Relaxed surfaces of Ni2V2O7 (P21/c)

Miller indices refer to the conventional cell with roughly a = 6.5 Å, b = 8.2 Å, c = 9.3 Å, beta = 99.7°. A slab's termination, or an adsorbate's site, needn't be the most stable one. Unless it was free, the lattice is the bulk crystal's, which may come from another functional.

A (010) slab (16 Ni, 56 O and 16 V atoms), relaxed in r2SCAN+rVV10:
88
Lattice="6.4684 0 0 1.5495 9.1318 0 0 0 33.0397" pbc="T T F"
O 2.595 3.447 6.939
V 2.894 3.438 8.489
O 4.577 3.605 8.874
O 2.758 1.676 9.201
O 5.912 6.253 9.152
O 6.729 8.879 9.249
O 1.782 4.482 9.336
Ni 6.285 4.329 9.355
Ni 4.801 1.641 9.508
O 6.627 2.289 9.672
V 6.508 7.471 10.109
V 1.535 1.745 10.506
O 1.475 6.895 10.911
O 1.256 0.29 11.346
O 6.31 4.527 11.327
Ni 1.8 4.911 11.305
O 4.597 1.416 11.412
O 3.718 5.518 11.365
Ni 3.283 7.461 11.374
O 5.243 7.974 11.407
O 2.102 2.936 11.593
V 4.97 4.861 12.336
V 4.137 0.259 12.489
O 2.935 7.498 13.313
Ni 0.991 0.328 13.44
O 4.459 3.442 13.398
O 1.906 4.938 13.374
O 2.902 0.951 13.466
O 5.426 5.973 13.452
O 7.054 9.037 13.462
Ni 2.434 2.928 13.554
O 0.551 2.279 13.75
V 2.312 6.27 14.323
V 5.676 2.839 14.623
O 7.435 6.822 15.198
O 0.933 0.069 15.434
Ni 5.554 6.181 15.405
O 2.57 3.165 15.503
O 3.543 5.683 15.543
O 5.086 8.138 15.483
Ni 7 8.783 15.455
O 5.051 1.618 15.629
O 6.094 4.189 15.557
V 3.83 8.833 16.425
V 3.055 4.268 16.616
O 5.825 6.184 17.412
O 2.768 1.117 17.499
O 3.345 7.731 17.539
O 6.868 8.755 17.484
Ni 4.779 1.615 17.636
O 4.311 3.572 17.558
Ni 6.225 4.218 17.586
O 1.707 4.635 17.608
O 6.66 2.256 17.843
V 6.449 7.405 18.419
V 1.537 1.704 18.718
O 1.324 6.845 19.291
Ni 3.208 7.494 19.488
O 4.649 1.408 19.59
O 6.277 4.471 19.58
Ni 1.764 4.894 19.601
O 3.675 5.517 19.576
O 5.233 8.008 19.644
O 1.13 0.373 19.667
O 2.158 2.933 19.728
V 4.91 4.825 20.552
V 4.193 0.296 20.705
O 2.873 7.502 21.448
O 4.466 3.409 21.635
O 5.369 5.982 21.629
Ni 1.022 0.346 21.736
O 2.941 0.953 21.676
Ni 2.506 2.896 21.667
O 2.028 4.856 21.695
O 7.082 9.094 21.715
O 0.698 2.33 22.131
V 2.306 6.311 22.535
V 5.73 2.906 22.933
O 7.398 6.855 23.37
Ni 5.572 6.208 23.534
Ni 7.055 8.895 23.686
O 2.553 9.048 23.705
O 5.95 4.314 23.793
O 3.529 6.242 23.841
O 5.134 1.688 23.889
O 5.348 8.172 24.168
V 3.665 8.005 24.553
O 3.365 8.014 26.103

A (10-1) slab (16 Ni, 56 O and 16 V atoms), relaxed in r2SCAN+rVV10:
88
Lattice="8.2155 0 0 0 10.3723 0 0 0 26.854" pbc="T T F"
O 7.434 4.486 7.106
O 1.161 2.608 7.631
O 2.925 0.311 7.918
V 8.13 3.73 8.304
O 5.221 8.728 8.455
O 7.413 7.193 8.608
Ni 3.351 8.984 8.564
V 2.062 1.55 8.711
O 2.937 7.019 8.806
Ni 0.991 6.78 8.906
O 4.706 4.79 8.978
O 6.958 2.744 9.195
O 0.757 4.921 9.302
V 6.315 8.06 9.52
Ni 5.051 2.917 9.556
O 0.893 0.859 9.667
O 3.111 2.54 9.697
V 3.922 5.957 9.83
Ni 7.22 0.931 9.98
O 5.245 0.973 10.147
O 7.137 9.315 10.371
O 3.057 9.452 10.472
O 5.184 7.05 10.609
O 1.019 7.241 10.804
O 2.951 5.172 10.994
V 4.253 0.209 11.291
Ni 0.93 5.248 11.255
O 5.075 3.432 11.462
O 7.186 5.136 11.497
Ni 3.091 3.23 11.597
V 1.977 8.442 11.576
O 1.078 3.264 11.757
O 7.456 1.183 11.909
O 3.366 1.32 12.215
O 5.188 9.574 12.279
Ni 7.208 9.605 12.374
V 6.074 4.409 12.456
O 3.087 7.692 12.516
O 0.984 9.425 12.555
Ni 5.051 7.544 12.674
V 0.152 2.308 12.801
O 7.056 7.676 12.927
O 5.136 5.615 13.234
O 1.066 5.782 13.271
O 7.151 3.423 13.583
O 3.081 3.589 13.621
O 1.161 1.528 13.927
V 8.066 6.896 14.054
Ni 3.166 1.661 14.181
O 5.13 1.512 14.338
O 7.234 10.151 14.299
V 2.144 4.795 14.399
Ni 1.01 9.972 14.481
O 4.852 7.884 14.639
O 3.029 10.002 14.575
O 0.762 8.021 14.945
O 7.14 5.94 15.098
V 6.24 0.762 15.279
Ni 5.126 5.974 15.258
O 1.031 4.069 15.358
O 3.142 5.772 15.393
Ni 7.288 3.956 15.599
V 3.964 8.995 15.563
O 5.266 4.032 15.86
O 7.199 1.963 16.05
O 3.034 2.154 16.246
O 5.161 10.125 16.382
O 1.08 10.261 16.484
O 2.973 8.231 16.707
Ni 0.998 8.274 16.874
V 4.295 3.248 17.025
O 5.106 6.665 17.157
O 7.324 8.345 17.187
V 1.902 1.144 17.335
Ni 3.167 6.288 17.298
O 7.461 4.284 17.552
O 1.26 6.461 17.66
Ni 7.227 2.424 17.948
O 3.511 4.414 17.876
O 5.281 2.185 18.048
V 6.156 7.654 18.143
O 0.804 2.011 18.247
Ni 4.866 0.22 18.29
O 2.997 0.476 18.4
V 0.087 5.474 18.55
O 5.293 8.893 18.936
O 7.057 6.596 19.224
O 0.784 4.718 19.748

A (100) slab (16 Ni, 56 O and 16 V atoms), relaxed in r2SCAN+rVV10:
88
Lattice="8.2155 0 0 0 9.2623 0 0 0 28.265" pbc="T T F"
O 1.168 3.659 7.249
O 2.943 8.29 7.249
O 0.94 0.601 8.489
O 3.251 2.467 8.544
V 2.084 3.727 8.537
O 3.17 5.232 8.489
O 0.859 7.098 8.544
V 2.027 8.359 8.537
O 6.94 2.272 9.199
Ni 4.968 2.428 9.198
O 5.386 6.903 9.199
Ni 7.358 7.059 9.198
V 7.986 0.977 9.678
V 4.34 5.608 9.678
O 5.351 4.222 9.814
O 6.975 8.853 9.814
O 1.02 3.721 9.962
Ni 7.31 4.02 10.04
O 3.09 8.352 9.962
Ni 5.016 8.651 10.04
O 4.766 1.252 10.71
O 7.56 5.883 10.71
O 0.629 1.218 11.141
O 3.481 5.849 11.141
Ni 1.028 3.055 11.836
Ni 3.082 7.687 11.836
O 7.25 3.344 11.883
O 5.076 7.975 11.883
O 3.05 3.005 12.006
O 1.06 7.637 12.006
V 3.942 1.584 12.182
V 0.168 6.215 12.182
O 2.903 0.305 12.573
O 1.207 4.936 12.573
Ni 0.903 0.264 12.86
Ni 3.207 4.895 12.86
O 5.142 4.609 13.009
O 7.184 9.24 13.009
V 6.253 3.435 13.273
V 6.073 8.066 13.273
O 5.182 1.943 13.478
O 7.144 6.574 13.478
O 1.016 2.121 13.642
O 3.094 6.752 13.642
O 7.201 3.895 14.623
O 5.124 8.526 14.623
O 3.036 4.073 14.787
O 1.074 8.704 14.787
V 1.965 2.581 14.992
V 2.145 7.212 14.992
O 3.076 1.407 15.256
O 1.034 6.038 15.256
Ni 5.011 1.121 15.405
Ni 7.314 5.752 15.405
O 7.011 1.08 15.693
O 5.315 5.711 15.692
V 4.276 4.432 16.083
V 8.05 9.063 16.083
O 5.168 3.011 16.259
O 7.158 7.642 16.259
O 0.968 2.672 16.382
Ni 7.19 2.961 16.429
O 3.142 7.303 16.382
Ni 5.135 7.592 16.429
O 4.737 0.167 17.124
O 7.589 4.798 17.124
O 0.658 0.133 17.555
O 3.452 4.764 17.555
Ni 0.908 1.996 18.225
Ni 3.202 6.627 18.225
O 7.198 2.295 18.303
O 5.128 6.926 18.303
O 2.867 1.794 18.451
O 1.243 6.425 18.451
V 3.878 0.408 18.587
V 0.232 5.039 18.587
Ni 3.25 3.588 19.067
O 1.278 3.744 19.066
Ni 0.86 8.219 19.067
O 2.832 8.375 19.066
V 6.135 2.288 19.728
O 4.967 3.549 19.721
V 6.191 6.92 19.728
O 7.359 8.18 19.721
O 5.048 0.784 19.776
O 7.278 5.415 19.776
O 7.051 2.357 21.016
O 5.275 6.988 21.016

A (001) slab (16 Ni, 56 O and 16 V atoms), relaxed in r2SCAN+rVV10:
88
Lattice="6.4684 0 0 0 8.2155 0 0 0 34.1215" pbc="T T F"
O 1.125 3.276 7.201
O 5.734 5.003 8.074
V 0.665 4.103 8.469
O 3.754 2.979 8.664
Ni 4.013 4.844 8.721
O 2.071 5.315 8.992
O 2.127 0.939 9.339
V 3.39 1.879 9.848
O 0.38 3.008 9.825
Ni 0.284 1.047 9.901
O 4.788 0.873 10.112
O 0.17 7.261 10.073
V 1.549 6.286 10.439
O 4.531 5.22 10.593
Ni 4.745 7.206 10.635
O 2.81 7.206 11.179
O 2.952 2.989 11.297
O 1.071 5.144 11.518
Ni 0.907 3.195 11.775
O 0.593 1.168 11.864
V 4.124 4.226 11.924
O 5.496 3.398 12.473
O 5.127 7.481 12.543
V 0.012 0.147 13.082
O 3.506 5.242 13.142
Ni 3.236 7.266 13.151
O 3.1 1.008 13.38
O 1.239 7.129 13.643
O 1.38 3.084 13.771
O 6.069 1.08 14.431
Ni 5.935 3.101 14.43
V 2.62 2.129 14.477
O 5.869 5.08 14.694
O 3.976 3.109 14.845
Ni 3.915 5.09 15.112
V 0.751 6.061 15.067
O 3.771 7.114 15.142
O 1.999 5.103 15.757
O 2.136 1.062 15.905
O 0.269 7.175 16.169
Ni 0.127 0.917 16.411
O 6.317 2.931 16.41
V 3.362 8.052 16.493
O 4.712 0.705 17.05
O 4.351 4.813 17.072
V 5.701 3.944 17.628
Ni 2.468 5.025 17.71
O 2.746 7.039 17.712
O 2.326 3.068 17.953
O 0.458 5.17 18.216
O 0.596 0.995 18.364
Ni 5.148 0.982 19.01
O 5.292 3.006 18.979
V 1.843 1.954 19.055
O 5.087 7.217 19.276
O 3.194 0.972 19.428
V 6.443 6.237 19.644
O 2.994 5.187 19.691
Ni 3.128 7.209 19.692
O 1.214 7.192 20.35
O 1.355 3.022 20.479
O 5.963 5.116 20.742
O 5.556 1.134 20.979
Ni 5.827 3.158 20.97
V 2.582 4.255 21.04
O 3.936 3.373 21.579
O 3.567 7.506 21.648
V 4.939 0.118 22.198
O 2.001 5.276 22.257
Ni 1.687 7.302 22.346
O 1.523 1.036 22.603
O 6.111 7.097 22.824
O 6.253 3.098 22.942
O 4.532 1.112 23.529
Ni 4.318 3.098 23.486
V 1.045 2.178 23.682
O 2.425 3.153 24.048
O 4.275 4.981 24.01
Ni 2.31 5.155 24.221
V 5.673 5.987 24.274
O 2.214 7.116 24.296
O 0.467 5.046 24.782
O 0.524 1.208 25.13
Ni 5.05 0.736 25.4
O 5.309 7.086 25.457
V 1.929 8.21 25.653
O 3.329 0.896 26.047
O 1.47 7.384 26.92

A (010) slab (24 Ni, 84 O and 24 V atoms), relaxed in r2SCAN+rVV10 with the first 52 atoms held:
132
Lattice="6.4684 0 0 1.5495 9.1318 0 0 0 41.2552" pbc="T T F"
O 6.105 4.204 15.549
O 3.559 5.695 15.532
O 5.075 1.634 15.637
V 3.848 8.842 16.436
V 3.073 4.276 16.604
O 5.849 6.2 17.402
O 2.784 1.129 17.507
O 3.363 7.734 17.544
O 6.88 8.77 17.491
Ni 4.795 1.629 17.648
O 4.325 3.587 17.557
Ni 6.241 4.229 17.571
O 1.726 4.646 17.593
O 6.676 2.271 17.852
V 6.465 7.416 18.42
V 1.553 1.716 18.728
O 1.341 6.861 19.296
Ni 3.223 7.503 19.499
O 4.655 1.397 19.603
O 6.292 4.486 19.554
Ni 1.777 4.903 19.576
O 3.693 5.545 19.59
O 5.234 8.003 19.64
O 1.138 0.362 19.656
O 2.169 2.932 19.745
V 4.945 4.856 20.543
V 4.17 0.29 20.712
O 2.943 7.498 21.51
O 4.459 3.437 21.615
O 1.913 4.928 21.599
Ni 1.002 0.337 21.679
O 2.918 0.979 21.665
O 5.43 5.963 21.652
O 7.067 9.052 21.701
Ni 2.449 2.937 21.756
O 0.567 2.295 21.96
V 2.328 6.282 22.527
V 5.69 2.85 22.836
O 7.451 6.837 23.403
Ni 5.569 6.195 23.607
O 0.951 0.08 23.662
O 2.588 3.169 23.711
O 3.559 5.695 23.748
O 5.1 8.153 23.698
Ni 7.015 8.795 23.684
O 6.105 4.204 23.764
O 5.075 1.634 23.853
V 3.848 8.842 24.651
V 3.073 4.276 24.819
O 5.849 6.2 25.618
O 2.784 1.129 25.723
O 6.88 8.77 25.707
O 2.609 3.456 6.934
V 2.907 3.449 8.485
O 4.591 3.617 8.871
O 2.772 1.687 9.198
O 5.925 6.266 9.151
O 6.742 8.892 9.245
O 1.796 4.493 9.331
Ni 6.298 4.341 9.352
Ni 4.814 1.653 9.505
O 6.641 2.301 9.669
V 6.523 7.484 10.106
V 1.549 1.756 10.503
O 1.491 6.908 10.907
O 1.271 0.302 11.345
O 6.324 4.539 11.323
Ni 1.814 4.924 11.3
O 4.615 1.427 11.411
O 3.733 5.53 11.362
Ni 3.299 7.474 11.371
O 5.26 7.987 11.405
O 2.116 2.948 11.589
V 4.985 4.873 12.332
V 4.155 0.271 12.488
O 2.951 7.512 13.31
Ni 1.008 0.34 13.443
O 4.475 3.452 13.393
O 1.919 4.951 13.37
O 5.441 5.987 13.447
O 2.918 0.963 13.463
Ni 2.45 2.94 13.547
O 7.07 9.052 13.466
O 0.568 2.29 13.749
V 2.327 6.283 14.318
V 5.691 2.85 14.62
O 7.451 6.837 15.195
O 0.954 0.079 15.44
Ni 5.571 6.198 15.398
O 2.59 3.169 15.494
O 5.103 8.154 15.487
Ni 7.018 8.799 15.46
O 4.328 3.588 25.768
Ni 6.243 4.233 25.795
O 1.729 4.645 25.815
O 3.365 7.735 25.761
Ni 4.796 1.632 25.857
O 6.676 2.271 26.061
V 6.466 7.416 26.635
V 1.552 1.718 26.937
O 1.343 6.856 27.506
Ni 3.225 7.506 27.708
O 4.667 1.421 27.809
O 6.296 4.486 27.79
Ni 1.783 4.906 27.812
O 3.693 5.529 27.793
O 1.145 0.386 27.885
O 2.176 2.946 27.946
O 5.25 8.018 27.862
V 4.931 4.837 28.767
V 4.211 0.307 28.923
O 2.891 7.514 29.666
O 4.486 3.421 29.85
O 5.39 5.993 29.845
O 2.959 0.964 29.894
Ni 2.525 2.908 29.884
O 2.046 4.868 29.91
O 7.1 9.105 29.932
Ni 1.04 0.358 29.955
O 0.716 2.342 30.348
V 2.324 6.322 30.752
V 5.748 2.918 31.149
O 7.417 6.866 31.587
Ni 5.59 6.219 31.75
Ni 7.073 8.906 31.904
O 2.571 9.059 31.924
O 5.968 4.326 32.01
O 5.151 1.7 32.104
O 3.547 6.253 32.057
O 5.366 8.182 32.384
V 3.683 8.015 32.771
O 3.385 8.022 34.321

A (10-1) slab (24 Ni, 84 O and 24 V atoms), relaxed in r2SCAN+rVV10 with the first 60 atoms held:
132
Lattice="8.2155 0 0 0 10.3723 0 0 0 32.5488" pbc="T T F"
V 6.077 4.412 12.465
O 3.078 7.697 12.493
O 0.98 9.406 12.552
Ni 5.033 7.559 12.726
V 0.154 2.294 12.761
O 7.044 7.688 12.975
O 5.124 5.613 13.241
O 1.066 5.809 13.288
O 7.149 3.394 13.566
O 3.091 3.589 13.613
O 1.171 1.515 13.879
Ni 3.182 1.643 14.128
V 8.061 6.909 14.093
O 7.235 10.168 14.302
O 5.137 1.505 14.361
V 2.138 4.79 14.389
Ni 1.002 9.966 14.469
O 3.025 10.009 14.601
O 4.83 7.887 14.687
O 0.722 8.036 15.014
O 7.133 5.914 15.101
Ni 5.11 5.956 15.232
V 6.246 0.76 15.313
O 1.03 4.045 15.341
O 3.127 5.754 15.399
Ni 7.29 3.907 15.573
V 3.954 9.013 15.608
O 5.279 4.035 15.822
O 7.199 1.961 16.088
O 3.041 2.156 16.135
O 5.174 10.114 16.414
O 1.017 10.309 16.461
O 2.936 8.235 16.727
V 4.262 3.257 16.941
Ni 0.926 8.363 16.975
O 5.088 6.516 17.15
V 1.97 1.138 17.236
O 7.186 8.225 17.208
Ni 3.105 6.314 17.317
O 1.083 6.357 17.448
O 7.494 4.234 17.534
O 5.19 2.261 17.948
O 3.386 4.383 17.862
Ni 7.213 2.304 18.079
O 3.078 0.393 18.188
O 0.98 2.102 18.247
V 6.077 7.48 18.16
Ni 5.033 0.255 18.421
V 0.154 5.361 18.456
O 7.044 0.383 18.67
O 5.124 8.681 18.936
O 1.066 8.876 18.982
O 7.149 6.461 19.261
O 3.091 6.657 19.308
O 1.171 4.582 19.574
Ni 3.182 4.711 19.823
V 8.061 9.976 19.788
O 7.235 2.864 19.997
O 5.137 4.573 20.055
V 2.138 7.858 20.083
O 7.445 4.488 7.101
O 1.17 2.609 7.621
O 2.935 0.311 7.906
V 8.138 3.727 8.298
O 5.222 8.72 8.458
O 7.408 7.179 8.611
Ni 3.353 8.981 8.553
V 2.071 1.55 8.7
O 2.937 7.018 8.809
Ni 0.989 6.772 8.899
O 4.712 4.795 8.985
O 6.963 2.737 9.182
O 0.758 4.915 9.304
V 6.314 8.05 9.525
Ni 5.059 2.918 9.554
O 0.9 0.854 9.65
O 3.12 2.541 9.686
V 3.925 5.961 9.836
Ni 7.224 0.916 9.956
O 5.251 0.965 10.13
O 7.139 9.305 10.372
O 3.054 9.453 10.457
O 5.183 7.051 10.621
O 1.005 7.235 10.795
O 2.95 5.175 10.997
V 4.26 0.2 11.273
Ni 0.929 5.254 11.259
O 5.086 3.44 11.459
O 7.19 5.145 11.513
Ni 3.098 3.237 11.585
V 1.968 8.441 11.555
O 1.081 3.268 11.735
O 7.456 1.167 11.878
O 3.375 1.321 12.185
O 5.183 9.572 12.281
Ni 7.201 9.602 12.38
Ni 1.014 2.668 20.169
O 3.033 2.698 20.268
O 4.84 0.577 20.363
O 0.76 0.731 20.671
O 7.134 9.002 20.814
V 6.248 3.829 20.994
O 1.026 7.125 21.036
Ni 5.117 9.033 20.964
O 3.129 8.83 21.089
V 3.956 1.698 21.276
Ni 7.286 7.016 21.29
O 5.265 7.095 21.552
O 7.21 5.035 21.754
O 3.033 5.219 21.927
O 5.162 2.817 22.092
O 1.076 2.965 22.177
O 2.964 0.932 22.419
Ni 0.991 0.981 22.593
V 4.29 6.309 22.713
O 7.316 1.044 22.899
O 5.096 9.729 22.862
V 1.901 4.22 23.024
Ni 3.156 9.352 22.995
O 7.458 7.355 23.245
O 1.252 9.533 23.366
Ni 7.227 5.498 23.649
O 3.503 7.475 23.564
O 5.279 5.252 23.74
V 6.144 0.348 23.849
O 0.808 5.091 23.938
Ni 4.863 3.289 23.995
O 2.993 3.55 24.091
V 0.078 8.543 24.25
O 5.281 1.586 24.642
O 7.045 9.661 24.927
O 0.77 7.782 25.448
